Relaxed surfaces of Pt3Ni2Au2 (I4/mmm)

Miller indices refer to the conventional cell with roughly a = 2.8 Å, c = 26.7 Å. A slab's termination, or an adsorbate's site, needn't be the most stable one. Unless it was free, the lattice is the bulk crystal's, which may come from another functional.

A (001) slab with H added as an adsorbate (Au20HNi20Pt30, net moment 0.1 μB), relaxed in r2SCAN with the first 35 atoms held:
71
Lattice="2.7779 5.5558 0 -5.5558 2.7779 0 0 0 38.6427" pbc="T T F"
Au 0 0 5.872
Au -2.778 2.778 5.872
Au 0 2.778 5.872
Au -2.778 5.556 5.872
Au 0 5.556 5.872
Pt -1.389 1.389 7.995
Pt -4.167 4.167 7.995
Pt -1.389 4.167 7.995
Pt 1.389 4.167 7.995
Pt -1.389 6.945 7.995
Ni 0 0 9.668
Ni -2.778 2.778 9.668
Ni 0 2.778 9.668
Ni -2.778 5.556 9.668
Ni 0 5.556 9.668
Pt -1.389 1.389 11.408
Pt -4.167 4.167 11.408
Pt -1.389 4.167 11.408
Pt 1.389 4.167 11.408
Pt -1.389 6.945 11.408
Ni 0 0 13.15
Ni -2.778 2.778 13.15
Ni 0 2.778 13.15
Ni -2.778 5.556 13.15
Ni 0 5.556 13.15
Pt -1.389 1.389 14.825
Pt -4.167 4.167 14.825
Pt -1.389 4.167 14.825
Pt 1.389 4.167 14.825
Pt -1.389 6.945 14.825
Au 0 0 16.961
Au -2.778 2.778 16.961
Au 0 2.778 16.961
Au -2.778 5.556 16.961
Au 0 5.556 16.961
Au -1.388 1.388 19.181
Au -4.166 4.167 19.181
Au -1.389 4.167 19.181
Au 1.388 4.166 19.181
Au -1.389 6.945 19.181
Pt 0 0 21.311
Pt -2.774 2.775 21.314
Pt 0.001 2.776 21.321
Pt -2.779 5.558 21.321
Pt -0.003 5.558 21.314
Ni -1.398 1.393 22.996
Ni -4.167 4.179 22.994
Ni -1.389 4.167 22.991
Ni 1.389 4.155 22.994
Ni -1.38 6.941 22.996
Pt 0 0 24.721
Pt -0.014 2.786 24.726
Pt -2.764 5.548 24.726
Pt -2.79 2.78 24.755
Pt 0.012 5.554 24.755
Ni -1.37 1.378 26.483
Ni 1.403 4.147 26.48
Ni -4.18 4.187 26.48
Ni -1.389 4.167 26.481
Ni -1.408 6.956 26.483
Pt -0.001 2.775 28.14
Pt -2.777 5.558 28.14
Pt 0 0 28.186
Pt -2.781 2.787 28.172
Pt 0.004 5.547 28.172
Au -1.399 1.397 30.271
Au -4.171 4.132 30.344
Au -1.389 4.167 30.27
Au 1.393 4.202 30.344
Au -1.379 6.937 30.271
H 1.389 2.778 31.371

A (001) slab with CO added as an adsorbate (Au20CNi20OPt30, net moment 0.3 μB), relaxed in r2SCAN with the first 35 atoms held:
72
Lattice="2.7779 5.5558 0 -5.5558 2.7779 0 0 0 38.6427" pbc="T T F"
Au 0 0 5.872
Au -2.778 2.778 5.872
Au 0 2.778 5.872
Au -2.778 5.556 5.872
Au 0 5.556 5.872
Pt -1.389 1.389 7.995
Pt -4.167 4.167 7.995
Pt -1.389 4.167 7.995
Pt 1.389 4.167 7.995
Pt -1.389 6.945 7.995
Ni 0 0 9.668
Ni -2.778 2.778 9.668
Ni 0 2.778 9.668
Ni -2.778 5.556 9.668
Ni 0 5.556 9.668
Pt -1.389 1.389 11.408
Pt -4.167 4.167 11.408
Pt -1.389 4.167 11.408
Pt 1.389 4.167 11.408
Pt -1.389 6.945 11.408
Ni 0 0 13.15
Ni -2.778 2.778 13.15
Ni 0 2.778 13.15
Ni -2.778 5.556 13.15
Ni 0 5.556 13.15
Pt -1.389 1.389 14.825
Pt -4.167 4.167 14.825
Pt -1.389 4.167 14.825
Pt 1.389 4.167 14.825
Pt -1.389 6.945 14.825
Au 0 0 16.961
Au -2.778 2.778 16.961
Au 0 2.778 16.961
Au -2.778 5.556 16.961
Au 0 5.556 16.961
Au -1.386 1.389 19.18
Au -4.163 4.166 19.18
Au -1.384 4.166 19.18
Au 1.393 4.167 19.18
Au -1.385 6.943 19.18
Pt -5.552 2.781 21.311
Pt -2.777 2.776 21.311
Pt 0.009 2.778 21.311
Pt -2.772 5.551 21.311
Pt 0.005 5.555 21.325
Ni -1.389 1.372 22.997
Ni -4.163 4.166 23
Ni -1.379 4.183 22.997
Ni 1.377 4.171 22.997
Ni -1.367 6.939 22.996
Pt -2.759 2.789 24.739
Pt -0.009 2.766 24.739
Pt -2.785 5.569 24.739
Pt -2.762 8.319 24.739
Pt 0.005 5.556 24.763
Ni -1.379 1.374 26.485
Ni -4.162 4.166 26.485
Ni -1.389 4.181 26.485
Ni 1.379 4.161 26.485
Ni -1.37 6.949 26.485
Pt 0.005 5.556 28.144
Pt -5.536 2.788 28.169
Pt -2.785 2.794 28.17
Pt 0.015 2.762 28.171
Pt -2.789 5.544 28.172
Au -1.439 1.407 30.274
Au -1.327 4.151 30.276
Au 1.412 4.224 30.275
Au -1.401 6.89 30.275
Au -4.159 4.17 30.35
C -4.173 4.154 32.32
O -4.181 4.137 33.455

A (001) slab with CO added as an adsorbate (Au20CNi20OPt30, net moment 0.1 μB), relaxed in r2SCAN with the first 35 atoms held:
72
Lattice="2.7779 5.5558 0 -5.5558 2.7779 0 0 0 38.6427" pbc="T T F"
Au 0 0 5.872
Au -2.778 2.778 5.872
Au 0 2.778 5.872
Au -2.778 5.556 5.872
Au 0 5.556 5.872
Pt -1.389 1.389 7.995
Pt -4.167 4.167 7.995
Pt -1.389 4.167 7.995
Pt 1.389 4.167 7.995
Pt -1.389 6.945 7.995
Ni 0 0 9.668
Ni -2.778 2.778 9.668
Ni 0 2.778 9.668
Ni -2.778 5.556 9.668
Ni 0 5.556 9.668
Pt -1.389 1.389 11.408
Pt -4.167 4.167 11.408
Pt -1.389 4.167 11.408
Pt 1.389 4.167 11.408
Pt -1.389 6.945 11.408
Ni 0 0 13.15
Ni -2.778 2.778 13.15
Ni 0 2.778 13.15
Ni -2.778 5.556 13.15
Ni 0 5.556 13.15
Pt -1.389 1.389 14.825
Pt -4.167 4.167 14.825
Pt -1.389 4.167 14.825
Pt 1.389 4.167 14.825
Pt -1.389 6.945 14.825
Au 0 0 16.961
Au -2.778 2.778 16.961
Au 0 2.778 16.961
Au -2.778 5.556 16.961
Au 0 5.556 16.961
Au -1.389 1.389 19.181
Au -4.166 4.167 19.18
Au -1.389 4.167 19.18
Au 1.389 4.167 19.18
Au -1.389 6.945 19.181
Pt 0 0 21.312
Pt -2.776 2.777 21.316
Pt 0.002 2.777 21.316
Pt -2.78 5.556 21.316
Pt -0.002 5.557 21.316
Ni -1.403 1.386 22.993
Ni -4.161 4.175 22.994
Ni -1.389 4.167 22.991
Ni 1.383 4.159 22.994
Ni -1.375 6.947 22.993
Pt 0 0 24.721
Pt -0.011 2.778 24.721
Pt -2.767 5.555 24.721
Pt -2.782 2.781 24.755
Pt 0.004 5.553 24.755
Ni -1.379 1.371 26.483
Ni -4.177 4.177 26.477
Ni -1.389 4.167 26.473
Ni 1.399 4.156 26.477
Ni -1.399 6.962 26.483
Pt 0.007 2.772 28.126
Pt -2.785 5.562 28.126
Pt 0 0 28.198
Pt -2.782 2.794 28.174
Pt 0.004 5.54 28.174
Au -1.389 4.167 30.243
Au -1.402 1.416 30.266
Au -1.376 6.917 30.266
Au -4.173 4.091 30.381
Au 1.395 4.243 30.381
C 1.389 2.778 31.893
O 1.389 2.778 33.045
